Relaxed structures: Fd-3m HfW2(111) on Fm-3m CoSi2(110)

4 cells of HfW2(111) on 5 of CoSi2(110), with [10-1] along [001]; the film is strained by +1.4% and −0.7% in the plane and −0.1% along its normal. The learned potential PET-MAD placed the film on the substrate, for up to three pairs of terminations. DFT then relaxed up to 6 Å on each side of the interface, with the rest of the substrate held and the rest of the film rigid, and the same atoms of each slab alone.

The interface (35 Co, 24 Hf, 70 Si and 48 W atoms), relaxed in r2SCAN+rVV10:
177
Lattice="0 5.3079 0 -18.7664 0 0 0 0 38.4" pbc="T T F"
Co -15.018 0.003 7.116
Co -11.264 0.003 7.116
Co -7.511 0.003 7.116
Co -3.758 0.003 7.116
Co -0.004 0.003 7.116
Si -16.892 1.279 7.185
Si -13.139 1.279 7.185
Si -9.386 1.279 7.185
Si -5.633 1.279 7.185
Si -1.879 1.279 7.185
Si -16.893 4.032 7.18
Si -13.14 4.032 7.18
Si -9.386 4.032 7.18
Si -5.633 4.032 7.18
Si -1.88 4.032 7.18
Si -15.013 1.322 8.959
Si -11.26 1.322 8.959
Si -7.506 1.322 8.959
Si -3.753 1.322 8.959
Si 0 1.322 8.959
Co -16.89 2.656 8.986
Co -13.137 2.656 8.986
Co -9.384 2.656 8.986
Co -5.631 2.656 8.986
Co -1.877 2.656 8.986
Si -15.013 3.993 8.959
Si -11.26 3.993 8.959
Si -7.507 3.993 8.959
Si -3.753 3.993 8.959
Si 0 3.993 8.959
Co -15.015 0.001 10.827
Co -11.262 0.001 10.827
Co -7.508 0.001 10.827
Co -3.755 0.001 10.827
Co -0.002 0.001 10.827
Si -16.89 1.327 10.86
Si -13.137 1.327 10.86
Si -9.384 1.327 10.86
Si -5.63 1.327 10.86
Si -1.877 1.327 10.86
Si -16.89 3.986 10.861
Si -13.137 3.986 10.861
Si -9.383 3.986 10.861
Si -5.63 3.986 10.861
Si -1.877 3.986 10.861
Si -15.013 1.327 12.71
Si -11.26 1.327 12.71
Si -7.506 1.327 12.71
Si -3.753 1.327 12.71
Si 0 1.327 12.71
Co -16.89 2.654 12.71
Co -13.136 2.654 12.71
Co -9.383 2.654 12.71
Co -5.63 2.654 12.71
Co -1.877 2.654 12.71
Si -15.013 3.981 12.71
Si -11.26 3.981 12.71
Si -7.506 3.981 12.71
Si -3.753 3.981 12.71
Si 0 3.981 12.71
Co -11.282 0.002 14.543
Co -7.489 0.002 14.544
Si -9.382 1.301 14.516
Si -9.382 4.012 14.514
Co -15.047 0.002 14.614
Co -3.731 0.003 14.585
Si -13.155 1.326 14.578
Si -5.615 1.327 14.578
Si -16.898 1.361 14.647
Si -1.886 1.36 14.637
Si -16.898 3.954 14.645
Si -13.155 3.987 14.576
Si -5.615 3.985 14.577
Si -1.885 3.953 14.636
Co -0.007 0.004 14.672
Co -9.386 2.659 16.328
Si -11.207 1.307 16.371
Si -7.536 1.298 16.383
Si -11.206 4.01 16.372
Si -7.537 4.018 16.384
Si -14.978 1.302 16.513
Si -3.814 1.293 16.479
Si -0.019 1.289 16.536
Co -13.107 2.659 16.467
Co -5.657 2.658 16.464
Si -14.978 4.017 16.514
Si -3.814 4.024 16.48
Si -0.02 4.027 16.531
Co -16.905 2.659 16.627
Co -1.92 2.66 16.613
Si -12.856 1.346 18.233
Si -9.326 1.485 18.188
Si -9.326 3.835 18.189
Si -12.858 3.978 18.231
Co -11.061 0.006 18.322
Si -5.925 1.345 18.28
Si -5.924 3.977 18.277
Co -7.652 0.006 18.4
Co -4.093 0.007 18.411
Co -0.058 2.667 18.401
Co -14.708 0.008 18.484
Si -16.626 1.296 18.496
Si -2.125 1.438 18.542
Si -2.127 3.885 18.544
Si -16.628 4.03 18.494
Hf -0.013 0.011 19.909
Hf -14.35 2.663 20.046
Hf -4.439 2.664 20.059
W -7.742 2.664 20.182
Hf -9.407 0.009 20.316
W -12.714 0.009 20.383
W -2.933 0.011 20.487
W -17.316 2.665 20.49
Hf -6.194 0.01 20.916
Hf -11.034 2.664 20.896
Hf -15.75 0.01 21.05
Hf -1.499 2.664 21.042
W -6.261 2.665 22.519
W -11.005 0.011 22.625
W -13.351 1.338 22.596
W -3.904 1.336 22.631
W -8.593 1.358 22.595
W -13.352 3.991 22.596
W -8.593 3.972 22.596
W -3.904 3.994 22.63
W -1.558 0.011 22.661
W -18.015 1.333 22.655
W -15.697 2.664 22.663
W -18.015 3.997 22.655
Hf -6.277 0.012 24.214
Hf -10.972 2.666 24.218
Hf -15.664 0.011 24.266
Hf -1.593 2.666 24.278
W -9.411 0.012 24.791
W -0.027 0.011 24.822
W -14.102 2.665 24.797
W -4.734 2.665 24.788
Hf -12.542 0.012 25.34
Hf -3.159 0.012 25.34
Hf -17.233 2.666 25.34
Hf -7.85 2.666 25.34
W -17.24 0.012 26.979
W -7.857 0.012 26.979
W -14.893 1.339 26.978
W -10.201 1.336 26.98
W -5.509 1.339 26.978
W -0.818 1.336 26.98
W -12.548 2.666 26.979
W -3.165 2.666 26.979
W -14.892 3.99 26.98
W -10.201 3.993 26.978
W -5.509 3.99 26.98
W -0.818 3.993 26.978
Hf -12.554 0.012 28.639
Hf -3.171 0.012 28.639
Hf -17.246 2.666 28.639
Hf -7.862 2.666 28.639
W -15.683 0.011 29.144
W -6.3 0.011 29.144
W -10.991 2.665 29.144
W -1.608 2.665 29.144
Hf -9.429 0.012 29.769
Hf -0.046 0.012 29.769
Hf -14.121 2.666 29.769
Hf -4.738 2.666 29.769
W -14.091 0.012 31.235
W -4.708 0.012 31.235
W -11.79 1.314 31.248
W -2.407 1.314 31.248
W -16.488 1.357 31.248
W -7.104 1.357 31.248
W -9.4 2.666 31.235
W -0.016 2.666 31.235
W -16.482 3.968 31.248
W -11.796 4.011 31.248
W -7.098 3.968 31.248
W -2.413 4.011 31.248

The strained slab of Fd-3m HfW2(111) alone (24 Hf and 48 W atoms), relaxed in r2SCAN+rVV10:
72
Lattice="0 5.3079 0 -18.7664 0 0 0 0 25.6" pbc="T T F"
Hf -14.124 2.649 7.195
Hf -4.74 2.65 7.195
Hf -9.432 5.303 7.195
Hf -0.049 5.304 7.195
W -17.25 2.649 7.639
W -7.867 2.649 7.639
W -12.559 5.303 7.639
W -3.175 5.302 7.639
Hf -11.007 2.65 8.209
Hf -1.624 2.65 8.209
Hf -15.698 5.303 8.209
Hf -6.315 5.303 8.209
W -18.047 1.322 9.759
W -13.356 1.323 9.759
W -8.664 1.322 9.759
W -3.973 1.323 9.759
W -15.7 2.649 9.755
W -6.316 2.649 9.755
W -18.047 3.977 9.759
W -13.356 3.976 9.759
W -8.664 3.977 9.759
W -3.973 3.976 9.759
W -11.008 5.303 9.755
W -1.625 5.303 9.755
Hf -11.013 2.649 11.39
Hf -1.629 2.649 11.39
Hf -15.704 5.303 11.39
Hf -6.321 5.303 11.39
W -14.143 2.649 11.924
W -4.76 2.649 11.924
W -9.451 5.303 11.924
W -0.068 5.303 11.924
Hf -17.27 2.65 12.469
Hf -7.887 2.65 12.469
Hf -12.579 5.304 12.469
Hf -3.195 5.304 12.469
W -14.929 1.323 14.107
W -10.237 1.319 14.109
W -5.546 1.323 14.107
W -0.854 1.319 14.109
W -12.585 2.65 14.108
W -3.202 2.65 14.108
W -14.929 3.974 14.109
W -10.238 3.977 14.107
W -5.546 3.974 14.109
W -0.855 3.977 14.107
W -17.277 5.304 14.108
W -7.893 5.304 14.108
Hf -17.282 2.649 15.768
Hf -7.899 2.649 15.768
Hf -12.591 5.303 15.768
Hf -3.208 5.303 15.768
W -11.028 2.648 16.273
W -1.645 2.648 16.273
W -15.72 5.302 16.273
W -6.336 5.302 16.273
Hf -14.158 2.649 16.898
Hf -4.775 2.649 16.898
Hf -9.466 5.303 16.898
Hf -0.083 5.303 16.898
W -16.524 1.341 18.377
W -11.827 1.298 18.377
W -7.141 1.341 18.377
W -2.444 1.298 18.377
W -9.436 2.649 18.364
W -0.053 2.649 18.364
W -16.518 3.952 18.377
W -11.833 3.994 18.377
W -7.135 3.952 18.377
W -2.45 3.994 18.377
W -14.128 5.303 18.364
W -4.745 5.303 18.364

The interface (35 Co, 24 Hf, 70 Si and 48 W atoms), relaxed in r2SCAN+rVV10:
177
Lattice="0 5.3079 0 -18.7664 0 0 0 0 38.4" pbc="T T F"
Co -15.018 0.003 6.927
Co -11.264 0.003 6.927
Co -7.511 0.003 6.927
Co -3.758 0.003 6.927
Co -0.004 0.003 6.927
Si -16.892 1.279 6.996
Si -13.139 1.279 6.996
Si -9.386 1.279 6.996
Si -5.633 1.279 6.996
Si -1.879 1.279 6.996
Si -16.893 4.032 6.99
Si -13.14 4.032 6.99
Si -9.386 4.032 6.99
Si -5.633 4.032 6.99
Si -1.88 4.032 6.99
Si -15.013 1.322 8.77
Si -11.26 1.322 8.77
Si -7.506 1.322 8.77
Si -3.753 1.322 8.77
Si 0 1.322 8.77
Co -16.89 2.656 8.796
Co -13.137 2.656 8.796
Co -9.384 2.656 8.796
Co -5.631 2.656 8.796
Co -1.877 2.656 8.796
Si -15.013 3.993 8.77
Si -11.26 3.993 8.77
Si -7.507 3.993 8.77
Si -3.753 3.993 8.77
Si 0 3.993 8.77
Co -15.015 0.001 10.637
Co -11.262 0.001 10.637
Co -7.508 0.001 10.637
Co -3.755 0.001 10.637
Co -0.002 0.001 10.637
Si -16.89 1.327 10.67
Si -13.137 1.327 10.67
Si -9.384 1.327 10.67
Si -5.63 1.327 10.67
Si -1.877 1.327 10.67
Si -16.89 3.986 10.672
Si -13.137 3.986 10.672
Si -9.383 3.986 10.672
Si -5.63 3.986 10.672
Si -1.877 3.986 10.672
Si -15.013 1.327 12.521
Si -11.26 1.327 12.521
Si -7.506 1.327 12.521
Si -3.753 1.327 12.521
Si 0 1.327 12.521
Co -16.89 2.654 12.521
Co -13.136 2.654 12.521
Co -9.383 2.654 12.521
Co -5.63 2.654 12.521
Co -1.877 2.654 12.521
Si -15.013 3.981 12.521
Si -11.26 3.981 12.521
Si -7.506 3.981 12.521
Si -3.753 3.981 12.521
Si 0 3.981 12.521
Co -15.014 0.014 14.427
Co -7.505 0.016 14.426
Co -11.257 0.066 14.396
Si -16.905 1.301 14.383
Si -5.612 1.3 14.381
Si -1.873 1.267 14.368
Si -13.153 1.376 14.411
Si -9.364 1.379 14.413
Si -1.872 3.903 14.433
Si -16.873 3.951 14.423
Si -13.126 4.04 14.357
Si -9.39 4.039 14.359
Si -5.643 3.956 14.419
Co -3.748 5.256 14.385
Co 0.001 5.254 14.391
Si -11.258 1.475 16.216
Co -13.144 2.79 16.248
Si -3.739 3.867 16.228
Si -0.006 3.87 16.243
Si -3.744 1.184 16.281
Si -0.001 1.176 16.293
Si -14.985 1.318 16.312
Si -7.528 1.318 16.313
Co -1.871 2.482 16.307
Co -16.889 2.578 16.288
Co -5.625 2.583 16.277
Co -9.371 2.793 16.256
Si -15.064 4.026 16.318
Si -7.449 4.028 16.319
Si -11.254 4.148 16.281
Si -16.964 1.142 18.021
Si -5.551 1.161 18.008
Si -13.169 1.634 18.099
Si -9.354 1.636 18.103
Si -13.052 4.21 18.053
Si -9.456 4.21 18.076
Co -11.258 0.305 18.185
Si -1.87 1.151 18.198
Si -1.875 3.651 18.157
Si -5.683 3.846 18.199
Si -16.819 3.85 18.198
Co -3.707 5.075 18.159
Co -0.043 5.063 18.198
Co -15.025 0.008 18.325
Co -7.464 5.301 18.322
W -15.985 2.08 20.162
W -6.568 2.051 20.18
W -13.514 0.597 20.274
W -8.963 0.623 20.266
W -4.241 0.791 20.282
W -18.268 0.867 20.305
W -13.596 3.249 20.287
W -8.894 3.22 20.302
W -18.308 3.449 20.281
W -4.176 3.463 20.276
W -11.281 4.444 20.286
W -1.906 4.863 20.286
Hf -1.892 2.112 21.849
Hf -15.959 4.698 21.821
Hf -6.564 4.689 21.817
Hf -11.267 1.901 21.89
W -14.408 1.976 22.431
W -5.039 2.069 22.433
W -0.311 4.731 22.441
W -9.703 4.608 22.464
Hf -17.52 2.049 22.957
Hf -8.136 1.993 22.966
Hf -12.84 4.61 22.99
Hf -3.457 4.72 22.97
W -15.195 0.681 24.596
W -10.501 0.667 24.613
W -5.805 0.699 24.596
W -1.114 0.717 24.603
W -12.848 1.993 24.603
W -3.459 2.039 24.6
W -15.195 3.34 24.602
W -10.494 3.315 24.611
W -5.807 3.358 24.601
W -1.117 3.365 24.606
W -17.532 4.679 24.603
W -8.144 4.668 24.608
Hf -17.539 2.017 26.236
Hf -8.156 2.017 26.236
Hf -12.848 4.671 26.236
Hf -3.465 4.671 26.236
W -11.287 2.017 26.789
W -1.904 2.017 26.789
W -15.979 4.67 26.789
W -6.595 4.67 26.789
Hf -14.413 2.017 27.324
Hf -5.03 2.017 27.324
Hf -9.722 4.671 27.324
Hf -0.338 4.671 27.324
W -16.762 0.69 28.959
W -12.071 0.689 28.959
W -7.379 0.69 28.959
W -2.688 0.689 28.959
W -9.726 2.018 28.961
W -0.342 2.018 28.961
W -16.763 3.343 28.959
W -12.07 3.344 28.959
W -7.379 3.343 28.959
W -2.687 3.344 28.959
W -14.417 4.672 28.961
W -5.034 4.672 28.961
Hf -14.413 2.018 30.561
Hf -5.029 2.018 30.561
Hf -9.721 4.673 30.561
Hf -0.338 4.673 30.561
W -17.561 2.022 31.068
W -8.178 2.022 31.068
W -12.869 4.676 31.068
W -3.486 4.676 31.068
Hf -11.309 2.022 31.484
Hf -1.926 2.022 31.484
Hf -16 4.676 31.484
Hf -6.617 4.676 31.484

The strained slab of Fd-3m HfW2(111) alone (24 Hf and 48 W atoms), relaxed in r2SCAN+rVV10:
72
Lattice="0 5.3079 0 -18.7664 0 0 0 0 25.6" pbc="T T F"
W -13.586 0.641 7.227
W -4.203 0.64 7.227
W -18.268 0.709 7.226
W -8.884 0.709 7.226
W -15.992 2.008 7.228
W -6.608 2.008 7.228
W -18.278 3.295 7.227
W -8.894 3.294 7.227
W -13.576 3.363 7.226
W -4.192 3.362 7.226
W -11.3 4.662 7.228
W -1.917 4.662 7.228
Hf -11.265 2.004 8.703
Hf -1.882 2.004 8.703
Hf -15.957 4.658 8.702
Hf -6.573 4.658 8.703
W -14.403 2.004 9.316
W -5.02 2.004 9.316
W -9.712 4.658 9.316
W -0.329 4.658 9.316
Hf -17.522 2.004 9.856
Hf -8.139 2.004 9.856
Hf -12.831 4.658 9.856
Hf -3.447 4.658 9.856
W -15.187 0.673 11.489
W -10.495 0.682 11.489
W -5.803 0.672 11.489
W -1.111 0.682 11.489
W -12.835 2.004 11.488
W -3.452 2.004 11.488
W -15.186 3.336 11.489
W -10.495 3.327 11.489
W -5.803 3.336 11.489
W -1.112 3.327 11.489
W -17.527 4.658 11.488
W -8.143 4.658 11.488
Hf -17.534 2.004 13.127
Hf -8.15 2.004 13.127
Hf -12.842 4.658 13.127
Hf -3.459 4.658 13.127
W -11.281 2.004 13.68
W -1.898 2.004 13.68
W -15.973 4.658 13.68
W -6.59 4.658 13.68
Hf -14.407 2.005 14.214
Hf -5.024 2.005 14.214
Hf -9.716 4.659 14.214
Hf -0.332 4.659 14.214
W -16.756 0.677 15.85
W -7.373 0.677 15.85
W -12.065 3.331 15.85
W -2.681 3.331 15.85
W -12.065 0.677 15.85
W -2.682 0.677 15.85
W -9.72 2.005 15.852
W -0.337 2.005 15.852
W -16.757 3.33 15.85
W -7.373 3.33 15.85
W -14.411 4.659 15.852
W -5.028 4.659 15.852
Hf -14.407 2.006 17.452
Hf -5.024 2.006 17.452
Hf -9.715 4.66 17.452
Hf -0.332 4.66 17.452
W -17.555 2.01 17.959
W -8.172 2.01 17.959
W -12.864 4.664 17.959
W -3.48 4.664 17.959
Hf -11.303 2.01 18.375
Hf -1.92 2.01 18.375
Hf -15.995 4.664 18.375
Hf -6.611 4.664 18.375

The interface (35 Co, 24 Hf, 70 Si and 48 W atoms), relaxed in r2SCAN+rVV10:
177
Lattice="0 5.3079 0 -18.7664 0 0 0 0 38.4" pbc="T T F"
Co -15.018 0.003 6.958
Co -11.264 0.003 6.958
Co -7.511 0.003 6.958
Co -3.758 0.003 6.958
Co -0.004 0.003 6.958
Si -16.892 1.279 7.027
Si -13.139 1.279 7.027
Si -9.386 1.279 7.027
Si -5.633 1.279 7.027
Si -1.879 1.279 7.027
Si -16.893 4.032 7.022
Si -13.14 4.032 7.022
Si -9.386 4.032 7.022
Si -5.633 4.032 7.022
Si -1.88 4.032 7.022
Si -15.013 1.322 8.801
Si -11.26 1.322 8.801
Si -7.506 1.322 8.801
Si -3.753 1.322 8.801
Si 0 1.322 8.801
Co -16.89 2.656 8.827
Co -13.137 2.656 8.827
Co -9.384 2.656 8.827
Co -5.631 2.656 8.827
Co -1.877 2.656 8.827
Si -15.013 3.993 8.801
Si -11.26 3.993 8.801
Si -7.507 3.993 8.801
Si -3.753 3.993 8.801
Si 0 3.993 8.801
Co -15.015 0.001 10.668
Co -11.262 0.001 10.668
Co -7.508 0.001 10.668
Co -3.755 0.001 10.668
Co -0.002 0.001 10.668
Si -16.89 1.327 10.701
Si -13.137 1.327 10.701
Si -9.384 1.327 10.701
Si -5.63 1.327 10.701
Si -1.877 1.327 10.701
Si -16.89 3.986 10.703
Si -13.137 3.986 10.703
Si -9.383 3.986 10.703
Si -5.63 3.986 10.703
Si -1.877 3.986 10.703
Si -15.013 1.327 12.552
Si -11.26 1.327 12.552
Si -7.506 1.327 12.552
Si -3.753 1.327 12.552
Si 0 1.327 12.552
Co -16.89 2.654 12.552
Co -13.136 2.654 12.552
Co -9.383 2.654 12.552
Co -5.63 2.654 12.552
Co -1.877 2.654 12.552
Si -15.013 3.981 12.552
Si -11.26 3.981 12.552
Si -7.506 3.981 12.552
Si -3.753 3.981 12.552
Si 0 3.981 12.552
Co -14.991 0 14.41
Co -0.023 0 14.409
Si -16.89 1.297 14.374
Si -9.459 1.326 14.414
Si -5.564 1.331 14.417
Si -16.89 4.011 14.374
Si -9.459 3.982 14.414
Si -5.564 3.977 14.417
Co -11.306 0 14.454
Co -7.501 0 14.471
Co -3.72 0 14.464
Si -13.146 1.361 14.47
Si -1.872 1.357 14.47
Si -13.146 3.947 14.47
Si -1.872 3.951 14.47
Si -7.547 1.523 16.057
Si -7.546 3.785 16.058
Co -16.887 2.654 16.183
Si -18.735 1.308 16.259
Si -15.038 1.309 16.26
Si -18.735 4 16.259
Si -15.038 3.999 16.26
Si -11.306 1.263 16.364
Si -3.711 1.274 16.366
Co -13.137 2.654 16.45
Co -9.509 2.654 16.361
Co -5.546 2.654 16.365
Co -1.873 2.654 16.445
Si -11.306 4.045 16.364
Si -3.71 4.034 16.366
Co -7.432 0 17.479
Si -16.887 1.49 18.039
Si -16.887 3.817 18.039
Co -18.59 0 18.187
Co -15.164 0 18.181
Si -13.36 1.186 18.195
Si -1.625 1.185 18.184
Si -9.275 1.286 18.157
Si -5.663 1.309 18.204
Si -9.275 4.022 18.157
Si -5.663 3.998 18.203
Si -13.359 4.122 18.195
Si -1.625 4.123 18.184
Co -11.195 0 18.349
Co -3.741 0 18.351
Hf -11.55 2.654 19.079
Hf -3.391 2.654 19.145
Hf -7.484 0 19.758
Hf -16.835 0 20.047
W -14.368 1.357 20.637
W -0.58 1.367 20.63
W -16.889 2.654 20.636
W -14.368 3.95 20.637
W -0.58 3.94 20.63
W -12.139 -0.001 20.724
W -2.84 5.307 20.737
W -9.795 1.341 20.787
W -5.159 1.302 20.799
W -9.795 3.966 20.787
W -5.16 4.005 20.799
W -7.521 2.653 21.02
Hf -12.172 2.653 22.371
Hf -2.82 2.653 22.393
Hf -7.514 5.307 22.588
Hf -16.91 5.307 22.686
W -15.303 2.653 22.895
W -1.262 5.307 22.923
W -5.932 2.653 23.021
W -10.652 5.307 22.989
Hf -18.483 2.653 23.494
Hf -13.75 5.307 23.468
Hf -4.349 5.307 23.526
Hf -9.075 2.653 23.561
W -18.457 0 25.151
W -9.074 0 25.151
W -16.112 1.326 25.151
W -11.42 1.325 25.153
W -6.729 1.326 25.151
W -2.037 1.325 25.153
W -13.766 2.654 25.151
W -4.383 2.654 25.151
W -16.112 3.979 25.153
W -11.42 3.98 25.151
W -6.729 3.979 25.153
W -2.037 3.98 25.151
Hf -18.461 2.653 26.804
Hf -9.078 2.653 26.804
Hf -13.769 5.307 26.804
Hf -4.386 5.307 26.804
W -12.21 2.653 27.328
W -2.827 2.653 27.328
W -16.901 5.307 27.328
W -7.518 5.307 27.328
Hf -15.335 2.653 27.871
Hf -5.952 2.653 27.871
Hf -10.643 5.307 27.871
Hf -1.26 5.307 27.871
W -15.345 0 29.526
W -5.962 0 29.526
W -17.676 1.318 29.533
W -12.986 1.334 29.534
W -8.293 1.318 29.533
W -3.603 1.334 29.534
W -10.653 2.654 29.526
W -1.27 2.654 29.526
W -17.677 3.988 29.534
W -12.985 3.972 29.533
W -8.294 3.988 29.534
W -3.601 3.972 29.533
Hf -10.639 0.003 30.993
Hf -1.256 0.003 30.993
Hf -15.331 2.657 30.993
Hf -5.947 2.657 30.993
W -13.793 0.005 31.515
W -4.409 0.005 31.515
W -18.484 2.659 31.515
W -9.101 2.659 31.515

The strained slab of Fd-3m HfW2(111) alone (24 Hf and 48 W atoms), relaxed in r2SCAN+rVV10:
72
Lattice="0 5.3079 0 -18.7664 0 0 0 0 25.6" pbc="T T F"
Hf -12.193 2.644 6.751
Hf -2.809 2.644 6.751
Hf -16.884 5.298 6.751
Hf -7.501 5.298 6.751
W -14.539 1.292 8.107
W -9.847 1.342 8.107
W -5.156 1.292 8.107
W -0.464 1.342 8.107
W -16.927 2.644 8.129
W -7.544 2.644 8.129
W -9.847 3.946 8.107
W -0.464 3.946 8.107
W -14.539 3.996 8.107
W -5.156 3.996 8.107
W -12.236 5.298 8.129
W -2.852 5.298 8.129
Hf -12.21 2.643 9.764
Hf -2.826 2.643 9.764
Hf -16.901 5.297 9.764
Hf -7.518 5.297 9.764
W -15.339 2.643 10.284
W -5.956 2.643 10.284
W -10.648 5.298 10.284
W -1.265 5.298 10.284
Hf -18.47 2.643 10.834
Hf -9.087 2.643 10.834
Hf -13.778 5.297 10.834
Hf -4.395 5.297 10.834
W -16.126 1.316 12.463
W -11.434 1.315 12.464
W -6.742 1.316 12.463
W -2.051 1.315 12.464
W -13.78 2.644 12.462
W -4.396 2.644 12.462
W -16.125 3.97 12.464
W -11.434 3.97 12.463
W -6.742 3.97 12.464
W -2.051 3.97 12.463
W -18.471 5.298 12.462
W -9.088 5.298 12.462
Hf -18.474 2.643 14.116
Hf -9.091 2.643 14.116
Hf -13.783 5.297 14.116
Hf -4.4 5.297 14.116
W -12.223 2.643 14.64
W -2.84 2.643 14.64
W -16.915 5.297 14.64
W -7.532 5.297 14.64
Hf -15.349 2.643 15.182
Hf -5.965 2.643 15.182
Hf -10.657 5.297 15.182
Hf -1.274 5.297 15.182
W -17.69 1.308 16.844
W -12.999 1.324 16.845
W -8.307 1.308 16.844
W -3.616 1.324 16.845
W -10.667 2.644 16.838
W -1.284 2.644 16.838
W -17.691 3.978 16.845
W -12.998 3.962 16.844
W -8.308 3.978 16.845
W -3.615 3.962 16.844
W -15.358 5.298 16.838
W -5.975 5.298 16.838
Hf -15.344 2.647 18.305
Hf -5.961 2.647 18.305
Hf -10.653 5.301 18.305
Hf -1.27 5.301 18.305
W -18.498 2.649 18.826
W -9.115 2.649 18.826
W -13.806 5.303 18.826
W -4.423 5.303 18.826
